Relaxed structures from a DFT study of P on O's site in SiO2 (P3221)

They can include metastable forms and reference structures, such as a clean host or a free molecule. Learned potentials proposed many of the starting structures, and made any amorphous part.

A periodic cell (O95PSi48, charge +4, net moment 1 μB), relaxed in HSE06:
144
Lattice="-12.2981 4.2602 0 -2.4596 -12.7805 0 7.3788 4.2602 10.8321" pbc="T T T"
Si -6.114 -10.509 0.025
Si -14.639 -8.297 0.011
Si -8.438 -6.257 0.025
Si -3.626 -6.212 0.012
Si -1.187 -2.028 0.057
P -12.479 -4.776 0.361
O -6.934 -6.024 0.547
O -2.152 -5.887 0.615
O -4.652 -1.862 0.634
O -7.08 2.505 0.558
O -12.011 2.885 0.682
O -4.71 -10.189 0.752
O -12.206 -2.967 0.803
O -9.759 -1.858 0.879
O -9.582 1.854 0.985
O -2.482 -11.432 1.088
O -7.177 -2.396 1.079
O -4.656 1.704 1.143
O -2.193 -2.349 1.201
O -9.274 -6.73 1.343
O -4.526 -6.698 1.253
Si -1.193 -6.526 1.716
Si -6.116 1.997 1.74
Si -6.013 -6.456 1.799
Si -3.789 -10.834 1.899
Si -3.715 -2.276 1.86
Si -8.545 -2.234 1.881
Si -10.85 2.195 1.852
O -1.742 -7.845 2.403
O 0.737 -3.351 2.416
O -6.672 0.673 2.432
O -6.538 -7.841 2.463
O -4.069 -3.704 2.496
O -1.956 0.618 2.517
O -8.891 -3.636 2.593
O -0.672 -5.445 2.744
O -11.027 -8.002 2.795
Si -9.928 -6.863 2.768
O -6.026 3.194 2.839
O -6.069 -5.33 2.948
O 1.548 -0.853 2.861
O -3.377 -9.771 3.002
O -3.737 -1.171 3.018
O -8.501 -1.086 3.001
O -10.53 -5.497 3.344
Si -7.495 -8.544 3.517
Si -2.58 -8.513 3.615
Si -5.085 -4.255 3.643
Si -0.034 -4.213 3.568
Si -7.567 0.065 3.624
Si -2.803 -0.06 3.715
Si -9.806 4.365 3.761
Si -9.721 -4.172 3.85
O -8.643 -7.269 3.967
O -3.585 -7.405 4.183
O -1.133 -3.256 4.236
O -5.959 -3.044 4.24
O -8.513 1.219 4.24
O 1.657 1.383 4.208
O -10.707 -3.075 4.446
O -3.701 1.089 4.391
O 0.962 -4.798 4.68
O -1.775 -0.742 4.746
O -1.57 -8.988 4.771
O -4.254 -4.955 4.834
O -6.615 -0.537 4.771
O -4.262 3.638 4.775
O -8.718 -4.775 4.98
O -9.211 3.614 5.033
Si -8.491 -6.29 5.426
Si -3.62 -6.327 5.384
Si -1.215 -2.112 5.393
Si -6.033 -1.905 5.383
Si 1.402 2.414 5.429
Si 1.411 -6.115 5.5
Si -8.611 2.199 5.519
Si -3.686 2.272 5.482
O -7.009 -6.519 5.928
O -2.151 -6.03 5.964
O 0.258 -1.854 5.991
O -4.577 -1.612 6.004
O -7.146 2.465 6.127
O -2.2 2.489 6.05
O -9.486 -1.551 6.243
O 2.77 2.688 6.252
O 0.307 1.782 6.414
O -7.12 5.943 6.455
O -4.52 -6.973 6.567
O 0.331 -6.574 6.597
O 2.704 -2.655 6.641
O -2.213 -2.618 6.557
O -7.011 -2.415 6.568
O -4.65 1.89 6.703
Si -1.114 1.969 7.139
Si -5.99 -6.803 7.159
Si -1.173 -6.473 7.17
Si 1.23 -2.308 7.204
Si -3.643 -2.213 7.172
Si -8.416 -2.152 7.279
Si -6.128 2.042 7.29
Si 3.801 1.989 7.265
O -1.631 -7.898 7.768
O -8.96 -3.585 7.841
O -4.381 -3.508 7.784
O -1.528 0.543 7.78
O 0.658 -3.644 7.881
O 3.237 0.635 7.884
O -6.551 0.638 7.954
O -4.036 4.686 7.973
O -6.013 -5.563 8.186
O 1.328 -1.134 8.305
O -1.001 3.054 8.326
O -1.224 -5.394 8.373
O -3.463 -1.142 8.361
O 4.156 2.994 8.513
O -6.132 3.175 8.457
O 4.06 -5.504 8.609
Si -5.102 -4.419 8.851
Si -0.073 4.219 8.928
Si 2.396 -8.439 8.963
Si -0.261 -4.283 9.03
Si -2.459 -0.039 8.952
Si 2.249 -0.016 8.991
Si -7.443 0.043 9.139
Si -5.066 4.181 9.09
O -3.351 1.203 9.509
O 1.308 1.112 9.641
O -1.063 5.296 9.613
O 1.486 -7.423 9.747
O -5.857 5.461 9.743
O -6.223 -3.61 9.752
O -1.158 -3.158 9.755
O 3.852 -3.146 9.764
O -4.059 -4.956 9.938
O 0.712 -4.94 10.143
O 0.901 3.653 10.083
O -1.654 -0.64 10.222
O 3.188 -0.629 10.154
O 6.027 3.808 10.204
O -4.282 3.529 10.342
O -6.421 -0.417 10.364
Si -1.102 6.489 10.674
Si -3.607 2.143 10.758
Si 1.274 2.253 10.776

A periodic cell (O95PSi48, charge +3), relaxed in HSE06:
144
Lattice="-12.2981 4.2602 0 -2.4596 -12.7805 0 7.3788 4.2602 10.8321" pbc="T T T"
Si -6.105 -10.504 0.026
Si -14.629 -8.3 0.016
Si -8.463 -6.238 0.023
Si -3.585 -6.246 0.006
Si -1.177 -2.033 0.054
P -12.395 -4.994 0.316
O -6.95 -6.027 0.539
O -2.125 -5.916 0.62
O -4.63 -1.854 0.636
O -7.07 2.517 0.558
O -11.997 2.873 0.677
O -4.706 -10.182 0.755
O -9.688 -1.822 0.817
O -12.12 -2.894 0.891
O -9.565 1.864 0.989
O -2.495 -11.47 1.112
O -7.135 -2.422 1.111
O -4.653 1.706 1.14
O -4.529 -6.725 1.224
O -2.177 -2.338 1.211
O -9.286 -6.714 1.351
Si -1.133 -6.546 1.714
Si -6.11 2 1.741
Si -6.009 -6.47 1.772
Si -3.781 -10.827 1.903
Si -3.699 -2.274 1.866
Si -8.538 -2.237 1.859
Si -10.84 2.186 1.853
O 0.759 -3.366 2.411
O -6.673 0.672 2.421
O -6.543 -7.848 2.45
O -1.746 -7.801 2.459
O -4.058 -3.702 2.497
O -1.98 0.639 2.528
O -8.922 -3.632 2.571
O -11.017 -8.017 2.812
Si -9.947 -6.852 2.77
O -0.725 -5.415 2.765
O -6.02 3.187 2.849
O -6.052 -5.345 2.925
O 1.558 -0.872 2.875
O -3.371 -9.772 3.009
O -3.731 -1.172 3.027
O -8.492 -1.097 2.994
O -10.532 -5.504 3.39
Si -7.494 -8.539 3.518
Si -2.568 -8.516 3.623
Si -5.077 -4.273 3.631
Si -0.041 -4.21 3.562
Si -7.559 0.053 3.615
Si -2.813 -0.047 3.725
Si -9.727 -4.164 3.846
Si -9.796 4.347 3.776
O -8.637 -7.264 3.965
O -3.61 -7.45 4.223
O -1.108 -3.211 4.222
O -5.97 -3.075 4.228
O -8.497 1.203 4.246
O 1.662 1.351 4.242
O -3.724 1.093 4.396
O -10.704 -3.07 4.459
O 0.954 -4.79 4.684
O -6.6 -0.556 4.749
O -1.578 -9.01 4.793
O -4.248 -4.974 4.822
O -1.785 -0.719 4.764
O -4.26 3.646 4.778
O -8.697 -4.755 4.962
O -9.186 3.591 5.041
Si -8.487 -6.273 5.414
Si -3.625 -6.345 5.392
Si -1.214 -2.092 5.396
Si -6.036 -1.929 5.365
Si 1.389 2.393 5.447
Si 1.411 -6.104 5.503
Si -8.607 2.169 5.536
Si -3.693 2.275 5.491
O -7.01 -6.504 5.929
O -2.155 -6.046 5.974
O 0.249 -1.822 6.013
O -4.572 -1.649 5.965
O -2.204 2.477 6.057
O -9.484 -1.542 6.244
O -7.159 2.41 6.185
O 2.752 2.677 6.28
O 0.294 1.753 6.426
O -7.122 5.969 6.442
O -2.213 -2.643 6.536
O -4.526 -6.956 6.592
O 0.333 -6.559 6.606
O 2.676 -2.687 6.624
O -7.017 -2.423 6.552
O -4.655 1.892 6.706
Si -6.002 -6.794 7.169
Si -1.171 -6.474 7.179
Si 1.224 -2.304 7.212
Si -3.639 -2.214 7.151
Si -1.127 1.947 7.156
Si -8.412 -2.143 7.28
Si -6.119 1.999 7.339
Si 3.806 1.99 7.272
O -1.605 -7.899 7.792
O -8.962 -3.584 7.829
O -4.376 -3.506 7.78
O -1.54 0.538 7.812
O 0.631 -3.63 7.89
O 3.271 0.628 7.899
O -6.488 0.591 8.011
O -4.053 4.695 7.973
O -6.023 -5.551 8.195
O -3.464 -1.112 8.29
O 1.362 -1.138 8.313
O -0.991 3.064 8.313
O -1.234 -5.39 8.379
O 4.161 2.998 8.518
O -6.118 3.156 8.483
O 4.067 -5.509 8.606
Si -5.098 -4.411 8.851
Si -0.064 4.21 8.935
Si 2.409 -8.436 8.963
Si -0.277 -4.276 9.041
Si -2.529 -0.01 8.981
Si 2.286 -0.03 9.008
Si -5.057 4.171 9.111
Si -7.383 -0.011 9.21
O -3.322 1.318 9.462
O -1.045 5.295 9.619
O 3.883 -3.154 9.737
O 1.344 1.101 9.655
O -5.872 5.459 9.735
O 1.499 -7.421 9.751
O -6.212 -3.607 9.761
O -1.18 -3.163 9.773
O -4.049 -4.959 9.927
O 0.706 -4.941 10.142
O 0.897 3.633 10.097
O -1.668 -0.628 10.215
O 3.221 -0.646 10.166
O 6.04 3.804 10.198
O -4.26 3.571 10.368
O -6.496 -0.51 10.467
Si -1.091 6.493 10.673
Si -3.615 2.151 10.785
Si 1.291 2.238 10.79

A periodic cell (O95PSi48, charge +4, net moment 1 μB), relaxed in HSE06:
144
Lattice="-12.2981 4.2602 0 -2.4596 -12.7805 0 7.3788 4.2602 10.8321" pbc="T T T"
Si -8.489 -6.447 0.045
Si -10.997 -1.909 0.092
Si -8.643 2.328 0.102
O -12.015 -6.153 0.428
O -4.589 -10.189 0.511
O -2.098 -6.096 0.582
O -7.08 -6.037 0.632
O -4.562 -1.78 0.561
O -9.502 -1.755 0.653
O -12.034 2.563 0.676
O -7.19 2.641 0.802
O -4.596 2.024 1.046
O -2.172 -11.046 1.094
O -4.564 -6.658 1.147
Si -10.65 -5.829 1.096
O -9.519 -7.006 1.182
O -2.137 -2.523 1.162
O -7.021 -2.429 1.164
O -11.95 -2.423 1.282
O -9.607 1.938 1.334
Si -3.639 -10.754 1.696
Si -6.03 2.028 1.69
Si -1.169 -6.556 1.819
Si -5.984 -6.395 1.786
Si -3.606 -2.279 1.758
Si -8.447 -2.102 1.817
Si -11.126 2 1.873
O -1.782 0.666 2.312
O -1.625 -7.969 2.447
O 0.69 -3.696 2.418
O -4.136 -3.644 2.42
O -6.432 -7.812 2.476
O -10.801 -5.102 2.487
O -6.37 0.746 2.542
O -8.888 -3.411 2.63
O -3.589 -9.66 2.877
O -6.054 -5.308 2.946
O -3.572 -1.153 2.921
O -8.38 -0.882 2.86
O -5.907 3.299 2.949
O -1.209 -5.439 2.984
O 1.084 -1.251 3.155
Si -9.948 -4.183 3.528
Si -2.617 -0.011 3.501
Si -2.63 -8.562 3.563
Si -0.191 -4.366 3.597
Si -5.062 -4.205 3.608
Si -7.401 0.107 3.632
P -7.248 4.212 3.559
Si -7.11 -8.549 3.663
O -3.554 -7.382 4.154
O -8.286 1.316 4.244
O -8.433 -7.664 4.318
O -5.971 -3.054 4.255
O -3.517 1.069 4.289
O -10.965 -3.288 4.357
O -1.073 -3.235 4.355
O -9.098 -5.144 4.514
O -1.579 -0.651 4.585
Si 1.346 -0.603 4.569
O 0.956 0.929 4.607
O 0.797 -5.002 4.694
O -1.818 -9.253 4.781
O -4.17 -4.893 4.756
O -6.553 -0.567 4.807
O -3.844 3.55 4.804
O 2.858 -0.765 5.086
Si -3.618 -6.289 5.338
Si -1.188 -2.002 5.332
Si 1.269 -6.344 5.443
Si -6.042 -1.964 5.436
Si -8.567 -6.284 5.456
Si -3.55 2.088 5.523
Si -8.564 2.197 5.554
Si 1.148 2.235 5.57
O 0.47 -1.585 5.783
O -7.078 -6.161 5.961
O -2.173 -6.041 5.995
O -9.555 -1.832 6.034
O 2.698 2.434 5.968
O -4.572 -1.741 6.073
O -7.187 2.656 6.222
O -2.175 2.141 6.322
O -4.621 -6.861 6.472
O -4.745 1.767 6.521
O -7.158 5.973 6.511
O 0.252 -6.768 6.622
O 2.745 -2.782 6.61
O -7.063 -2.472 6.572
O -2.059 -2.296 6.633
O 0.331 1.869 6.915
Si -6.035 -6.584 7.166
Si -1.235 -6.54 7.202
Si -8.534 -2.285 7.2
Si 1.332 -2.283 7.167
Si -3.574 -2.203 7.242
Si 3.682 2.015 7.179
Si -6.126 2.035 7.295
Si -1.143 1.947 7.546
O 0.486 -3.557 7.582
O -9.025 -3.689 7.825
O -6.674 0.632 7.836
O 3.193 0.637 7.828
O -1.828 -7.872 7.876
O -4.027 -3.593 7.902
O -4.126 4.856 7.854
O -5.941 -5.392 8.231
O 1.387 -1.157 8.291
O 3.797 3.155 8.296
O -1.196 -5.401 8.361
O 3.774 -5.422 8.357
O -3.55 -1.073 8.404
O -1.482 0.571 8.371
O -5.951 3.096 8.48
O -1.233 3.181 8.563
Si -0.223 -4.246 8.863
Si 2.294 -8.517 8.979
Si -5.066 -4.257 8.956
Si -7.59 -0.02 8.995
Si 2.307 -0.002 9.003
Si -5.037 4.287 9.064
Si -0.203 4.297 9.112
Si -2.728 0.016 9.211
O -6.091 -3.157 9.536
O 1.364 -7.341 9.589
O -1.086 -3.047 9.558
O -5.971 5.454 9.645
O 3.777 -3.146 9.653
O 1.34 1.081 9.69
O -3.645 1.165 9.8
O -1.087 5.407 9.872
O 0.836 -4.783 9.954
O -6.624 -0.643 10.127
O 3.282 -0.633 10.111
O -4.211 -4.862 10.19
O 5.631 3.644 10.178
O -4.099 3.719 10.248
O 0.841 3.653 10.158
O -2.197 -0.845 10.647
Si 1.36 -6.146 10.655
Si -6.158 -2.061 10.707
Si 3.818 -1.995 10.776
Si 1.344 2.263 10.797
Si 6.205 2.287 10.824

A periodic cell (O95PSi48, charge +2, net moment 1 μB), relaxed in HSE06:
144
Lattice="-12.2981 4.2602 0 -2.4596 -12.7805 0 7.3788 4.2602 10.8321" pbc="T T T"
Si -3.505 -6.263 0.008
Si -10.957 -1.985 0.035
Si -1.201 -2.009 0.019
Si -8.683 2.16 0.023
Si -13.359 -6.34 0.083
O -6.832 -5.92 0.403
O -4.596 -10.211 0.54
O -4.706 -1.736 0.622
O -7.163 2.266 0.569
O -2.069 -5.935 0.653
O -9.516 -1.693 0.681
O -12.09 2.498 0.771
O -11.944 -6.31 0.878
O -2.178 -11.079 1.138
O -9.287 -6.188 1.132
O -7.111 -2.65 1.082
O -2.245 -2.548 1.118
O -4.493 -6.721 1.205
O -11.95 -2.511 1.195
O -4.618 2.125 1.189
O -9.646 1.757 1.252
Si -3.645 -10.778 1.717
Si -5.989 -6.419 1.689
Si -6.106 2.134 1.733
Si -1.126 -6.562 1.804
Si -3.69 -2.275 1.756
Si -8.48 -2.202 1.8
Si -10.681 -6.428 1.864
Si -11.114 1.896 1.891
O -1.711 -7.966 2.327
O -6.622 -7.79 2.284
O -1.788 0.631 2.313
O -4.189 -3.653 2.406
O 0.708 -3.788 2.462
O -9.089 -3.453 2.594
O -6.349 3.652 2.586
P -8.093 4.18 2.643
O -8.185 -0.979 2.804
O -6.377 0.97 2.773
O -3.593 -9.693 2.906
O -6.054 -5.371 2.906
O -3.591 -1.171 2.932
O -1.09 -5.563 3.078
O -10.83 -5.379 3.076
O 1.177 -1.353 3.175
Si -2.597 -8.588 3.521
Si -7.561 -8.298 3.459
Si -2.635 -0.022 3.506
Si -5.083 -4.277 3.589
Si -0.171 -4.399 3.672
Si -9.97 -4.167 3.729
Si -7.375 0.067 3.686
O -8.429 -7.206 4.215
O -3.476 -7.463 4.257
O -1.108 -3.237 4.311
O -5.983 -3.142 4.283
O -3.533 1.053 4.273
O -10.978 -3.136 4.431
O -8.447 1.068 4.361
O -4.372 3.482 4.444
O -1.594 -9.291 4.572
O -1.581 -0.664 4.577
Si 1.424 -0.693 4.59
O 1.107 0.856 4.552
O -4.131 -4.955 4.697
O -6.501 -0.634 4.831
O 0.788 -4.894 4.865
O -8.979 -4.744 4.863
O 2.888 -0.897 5.193
Si -1.196 -2.017 5.32
Si -3.693 2.277 5.292
Si -3.592 -6.311 5.376
Si -8.498 -6.148 5.459
Si -6.037 -2.047 5.461
Si 1.229 2.217 5.46
Si 1.282 -6.26 5.574
Si -8.593 2.027 5.63
O 0.468 -1.64 5.776
O -2.264 2.711 5.903
O -2.156 -6.023 6.049
O 2.709 2.398 6.046
O -7.037 -6.009 6.089
O -4.57 -1.847 6.104
O -9.556 -1.73 6.199
O -7.18 2.437 6.227
O -4.6 -6.802 6.536
O -4.657 1.853 6.501
O -7.08 6.067 6.541
O -7.077 -2.531 6.589
O -2.051 -2.336 6.622
O 0.179 1.976 6.645
O 0.263 -6.714 6.743
O 2.704 -2.892 6.722
Si -1.344 2.16 7.119
Si -6.02 -6.522 7.233
Si 1.297 -2.314 7.206
Si 3.765 2.008 7.207
Si -1.245 -6.518 7.283
Si -8.496 -2.259 7.302
Si -3.551 -2.25 7.278
Si -6.043 1.995 7.295
O -1.923 0.738 7.599
O 0.385 -3.505 7.702
O -1.822 -7.886 7.905
O -3.963 -3.66 7.933
O 3.33 0.606 7.862
O -4.103 4.892 7.882
O 3.229 -7.872 7.952
O -6.429 0.585 7.958
O 1.408 -1.11 8.234
O 3.801 3.149 8.345
O -5.907 -5.382 8.364
O -1.251 -5.392 8.449
O -3.523 -1.138 8.44
O -5.961 3.13 8.423
O -1.32 3.165 8.367
O 3.997 -5.433 8.475
Si -2.578 0.078 8.916
Si -4.976 -4.265 9.043
Si -0.291 -4.233 8.993
Si 2.367 -0.019 8.983
Si -0.312 4.229 9.031
Si 2.259 -8.517 9.065
Si -7.348 -0.053 9.127
Si -5.025 4.277 9.054
O 1.413 1.105 9.606
O -5.891 -3.111 9.68
O -3.468 1.131 9.733
O -1.292 5.32 9.699
O -5.957 5.428 9.676
O 1.289 -7.418 9.756
O 3.994 -3.18 9.752
O -1.135 -3.124 9.79
O -1.376 -0.49 9.838
O 0.854 -4.832 9.958
O 3.267 -0.699 10.12
O -4.111 3.646 10.219
O 0.627 3.554 10.156
O 5.649 3.627 10.216
O -4.14 -4.923 10.258
O -6.388 -0.652 10.285
Si -0.958 -1.787 10.679
Si 1.317 -6.155 10.755
Si 1.247 2.2 10.774

A periodic cell (O95PSi48, charge +1, net moment 2 μB), relaxed in HSE06:
144
Lattice="-12.2981 4.2602 0 -2.4596 -12.7805 0 7.3788 4.2602 10.8321" pbc="T T T"
Si -6.028 -2.071 0.006
Si -10.962 -2.018 0.02
Si -1.144 -1.998 0.044
O -2.16 -6.208 0.408
O -12.028 2.835 0.531
O -4.601 -10.294 0.582
O -7.073 -6.067 0.634
O -11.976 -5.988 0.622
O -4.519 -1.928 0.627
O -9.497 -1.796 0.647
O -7.099 2.443 0.743
O -2.14 -11.012 1.119
O -9.535 -6.854 1.092
O -4.606 -6.794 1.131
O -9.617 1.796 1.081
O -4.6 1.777 1.127
O -7.019 -2.511 1.196
O -11.998 -2.377 1.21
O -1.979 -2.649 1.456
Si -10.972 -6.561 1.748
Si -1.223 -6.469 1.688
Si -11.044 2.187 1.656
Si -3.588 -10.73 1.756
Si -6.055 -6.543 1.789
Si -8.493 -2.268 1.817
Si -6.025 1.971 1.849
Si -3.629 -2.249 1.907
O 0.422 -3.413 2.044
O -11.557 -7.927 2.37
O -6.565 -7.902 2.475
O -1.644 -7.757 2.531
O -9.025 -3.632 2.474
O -6.457 0.57 2.527
O -1.649 0.699 2.467
O -1.433 -5.138 2.622
O -4.042 -3.615 2.608
Si -1.033 -3.608 2.667
O -3.515 -9.571 2.867
O -10.839 -5.482 2.928
O -5.953 -5.391 2.917
O -8.423 -1.112 2.941
O 1.344 -1.13 2.943
O -3.52 -1.027 2.916
O -5.939 3.09 3.003
Si -7.501 -8.517 3.635
Si -2.608 -8.473 3.608
Si -9.955 -4.324 3.595
Si -7.47 -0.019 3.641
Si -2.619 0.131 3.615
Si -9.999 4.277 3.573
Si -5.07 -4.295 3.676
O -1.372 -2.882 4.031
O 1.35 1.142 4.213
O -8.375 1.173 4.232
O -3.583 1.247 4.236
O -8.472 -7.396 4.253
O -3.586 -7.389 4.277
O -10.976 -3.278 4.263
O -6.017 -3.143 4.267
P 1.135 -4.484 4.667
O -9.049 3.658 4.714
O -1.702 -9.15 4.754
O -9.007 -4.908 4.759
O -1.736 -0.476 4.821
O -4.12 3.709 4.837
O -4.176 -4.92 4.854
O -6.67 -0.698 4.866
Si -1.233 -1.911 5.343
Si -8.521 -6.285 5.419
Si 1.279 2.248 5.386
Si -8.52 2.295 5.383
Si 1.387 -6.487 5.487
Si -3.63 -6.307 5.468
Si -6.073 -2.065 5.469
Si -3.63 2.31 5.458
O 0.257 -1.786 5.923
O -4.599 -1.765 6.04
O 2.748 2.467 6.003
O -2.158 -6.079 6.072
O -7.063 -6.041 6.059
O -2.175 2.507 6.112
O -7.1 2.561 6.088
O -9.449 -2.266 6.154
O -2.159 -2.5 6.513
O 2.731 -2.468 6.503
O 0.294 -6.88 6.604
O -4.618 -6.819 6.632
O 0.285 1.742 6.553
O -4.649 1.784 6.591
O -7.078 6.026 6.582
O -6.951 -2.671 6.679
Si 1.257 -2.25 7.115
Si -1.15 -6.575 7.231
Si -6.079 -6.527 7.239
Si -3.599 -2.269 7.203
Si -6.106 2.016 7.235
Si -1.151 1.98 7.243
Si 3.743 1.997 7.176
Si -8.409 -2.513 7.342
O -4.098 -3.663 7.829
O 0.766 -3.631 7.782
O -6.643 0.626 7.838
O 3.235 0.625 7.844
O -1.67 -7.944 7.89
O -1.688 0.606 7.883
O -4.205 4.909 7.896
O -8.834 -3.837 8.169
O 3.878 -5.518 8.345
O 1.304 -1.109 8.254
O 3.775 3.149 8.307
O -5.98 -5.406 8.392
O -1.057 -5.43 8.362
O -3.525 -1.169 8.377
O -6.027 3.111 8.422
O -1.036 3.058 8.437
Si -5.013 -4.274 9.005
Si -0.13 -4.263 8.967
Si -7.551 -0.066 8.976
Si -2.606 -0.028 9.047
Si 2.28 -0.04 8.957
Si 2.237 -8.587 9.094
Si -5.064 4.223 9.06
Si -0.097 4.2 9.068
O 1.353 -7.359 9.62
O 3.699 -3.265 9.586
O -1.062 -3.12 9.605
O -5.934 -3.133 9.665
O -3.555 1.081 9.735
O 1.375 1.08 9.678
O -1.027 5.331 9.729
O -5.986 5.326 9.832
O -4.047 -4.908 10.134
O 0.812 -4.859 10.136
O 3.204 -0.732 10.083
O -6.586 -0.629 10.142
O -1.66 -0.647 10.196
O -4.064 3.61 10.154
O 0.883 3.59 10.206
O 5.307 3.452 10.409
Si 3.705 -2.122 10.715
Si 1.31 -6.24 10.789
Si -6.041 -1.994 10.799
Si -1.14 -2.044 10.8
Si -1.121 6.499 10.826

A periodic cell (O95PSi48, charge +2, net moment 1 μB), relaxed in HSE06:
144
Lattice="-12.2981 4.2602 0 -2.4596 -12.7805 0 7.3788 4.2602 10.8321" pbc="T T T"
Si -8.506 -6.292 0.02
Si -5.976 -10.54 0.093
Si -13.55 -6.278 0.221
O -9.577 -1.887 0.54
O -6.993 2.634 0.517
O -12.003 -6.065 0.62
O -2.162 -6.033 0.599
O -4.597 -1.694 0.564
O -7.074 -6.023 0.694
O -11.979 2.5 0.675
O -4.575 -10.374 0.855
O -12.033 -2.659 1.048
O -9.545 -6.811 1.129
O -2.157 -2.553 1.114
O -7.073 -2.358 1.052
O -9.432 1.966 1.147
O -4.604 -6.773 1.182
O -4.616 1.763 1.163
O -2.111 -10.765 1.561
Si -1.148 -6.565 1.723
Si -8.537 -2.255 1.712
Si -3.607 -2.226 1.719
Si -6.087 2.065 1.735
Si -10.989 -6.537 1.787
Si -6.058 -6.55 1.828
Si -10.9 2.036 1.772
Si -3.618 -10.671 2.114
O -11.251 0.531 2.248
O -6.709 0.69 2.291
O -8.958 -3.649 2.409
O -4.184 -3.582 2.388
O -11.531 -7.898 2.454
O -6.567 -7.919 2.491
O -1.748 -7.844 2.483
O -0.948 -5.411 2.834
O -1.55 0.714 2.828
O -10.874 -5.391 2.914
O -8.531 -1.112 2.855
O -3.486 -1.108 2.875
O -6.03 3.142 2.932
O -5.963 -5.437 3
O 1.4 -1.191 3.019
O -3.686 -9.45 3.188
Si 0.063 -4.3 3.363
Si -9.92 -4.265 3.55
Si -5.135 -4.179 3.527
Si -7.599 0.048 3.468
Si -7.53 -8.548 3.627
Si -9.959 4.24 3.634
Si -2.561 -8.43 3.734
Si -2.635 -0.06 3.732
O -0.841 -3.046 3.867
O -6.111 -3.071 4.14
O -10.864 -3.105 4.169
O -8.531 1.154 4.168
O -8.425 -7.392 4.296
O 1.391 1.084 4.321
O -3.628 0.995 4.406
O -3.224 -7.187 4.576
O -6.623 -0.555 4.612
O -9.025 -4.88 4.74
O 0.864 -4.833 4.651
O -1.567 -9.151 4.756
O -4.179 -4.697 4.767
O -8.99 3.643 4.778
O -4.157 3.551 4.767
O -1.854 -0.887 4.932
Si -0.943 -2.166 5.175
Si 1.257 -6.252 5.301
Si -6.205 -1.941 5.282
Si -8.515 -6.244 5.422
Si -8.492 2.233 5.365
Si 1.363 2.249 5.432
Si -3.733 -6.029 5.514
Si -3.637 2.206 5.474
O -4.731 -1.762 5.976
O -7.02 2.364 5.99
O -2.146 2.454 6.031
O -7.062 -5.975 6.085
O 0.332 -1.862 6.054
O 2.813 2.498 6.071
O 2.556 -6.046 6.193
O 0.001 -6.676 6.252
O -2.317 -5.294 6.357
O -7.219 -2.41 6.427
O 2.82 -2.52 6.549
P -2.213 -3.587 6.572
O 0.339 1.823 6.599
O -7.031 6.064 6.611
O -4.638 -6.51 6.723
O -4.583 1.759 6.697
Si -8.604 -2.258 7.226
Si 1.398 -2.274 7.224
Si -6.086 1.954 7.239
Si -1.134 2.019 7.204
Si 3.808 2.024 7.246
Si -6.17 -6.503 7.312
Si -1.15 -6.384 7.279
Si -4.029 -2.355 7.276
O -1.937 -7.69 7.683
O -4.143 4.813 7.802
O -8.989 -3.671 7.885
O 0.895 -3.646 7.903
O -6.57 0.576 7.925
O -1.587 0.625 7.864
O 3.313 0.638 7.892
O -4.921 -3.419 8.004
O -3.307 -1.278 8.178
O 1.404 -1.105 8.316
O -6.109 3.134 8.337
O -1.129 3.175 8.333
O 3.813 -5.415 8.385
O 3.839 3.169 8.389
O -0.852 -5.435 8.503
O -6.238 -5.526 8.596
Si -2.532 -0.067 8.956
Si 2.337 0.018 9.01
Si -5.087 4.197 8.977
Si -0.202 4.321 8.952
Si 2.364 -8.524 9.054
Si 0.062 -4.246 9.142
Si -7.539 -0.045 9.059
Si -5.42 -4.311 9.256
O -3.579 0.974 9.578
O 1.39 1.159 9.627
O 1.489 -7.335 9.707
O -0.969 -3.156 9.698
O 3.816 -3.161 9.685
O -5.934 5.371 9.669
O -1.089 5.427 9.693
O -4.106 -4.826 10.032
O 0.884 3.703 9.967
O -1.651 -0.69 10.143
O -4.153 3.491 10.08
O -6.329 -3.363 10.161
O -6.646 -0.731 10.215
O 3.208 -0.651 10.187
O 5.73 3.603 10.205
O 0.992 -4.845 10.292
Si -3.646 2.113 10.727
Si 1.334 2.339 10.722
Si 3.749 -2.022 10.823
Si 6.263 2.221 10.825
Si -1.089 6.628 10.769
